Relaxed crystal structures

Ni5Rh4 (I4/mmm), relaxed in r2SCAN:
{"group": "I4/mmm", "cell": {"a": 7.739, "c": 3.678}, "sites": [["Rh", "8i", 0.326, 0, 0], ["Ni", "2a", 0, 0, 0], ["Ni", "8h", 0.3351, 0.3351, 0]]}

Co4Pd5 (I4/mmm), relaxed in r2SCAN:
{"group": "I4/mmm", "cell": {"a": 7.928, "c": 3.807}, "sites": [["Co", "8i", 0.3529, 0, 0], ["Pd", "2a", 0, 0, 0], ["Pd", "8h", 0.3295, 0.3295, 0]]}

Ni5Ir4 (I4/mmm), relaxed in r2SCAN:
{"group": "I4/mmm", "cell": {"a": 7.732, "c": 3.716}, "sites": [["Ir", "8i", 0.3282, 0, 0], ["Ni", "2a", 0, 0, 0], ["Ni", "8h", 0.3354, 0.3354, 0]]}

Co4Pt5 (I4/mmm), relaxed in r2SCAN:
{"group": "I4/mmm", "cell": {"a": 7.987, "c": 3.822}, "sites": [["Co", "8i", 0.3517, 0, 0], ["Pt", "2a", 0, 0, 0], ["Pt", "8h", 0.3294, 0.3294, 0]]}

Co4Au5 (I4/mmm), relaxed in r2SCAN:
{"group": "I4/mmm", "cell": {"a": 8.349, "c": 3.863}, "sites": [["Co", "8i", 0.3615, 0, 0], ["Au", "2a", 0, 0, 0], ["Au", "8h", 0.3296, 0.3296, 0]]}

Ni4Pt5 (I4/mmm), relaxed in r2SCAN:
{"group": "I4/mmm", "cell": {"a": 7.958, "c": 3.851}, "sites": [["Ni", "8i", 0.344, 0, 0], ["Pt", "2a", 0, 0, 0], ["Pt", "8h", 0.3288, 0.3288, 0]]}
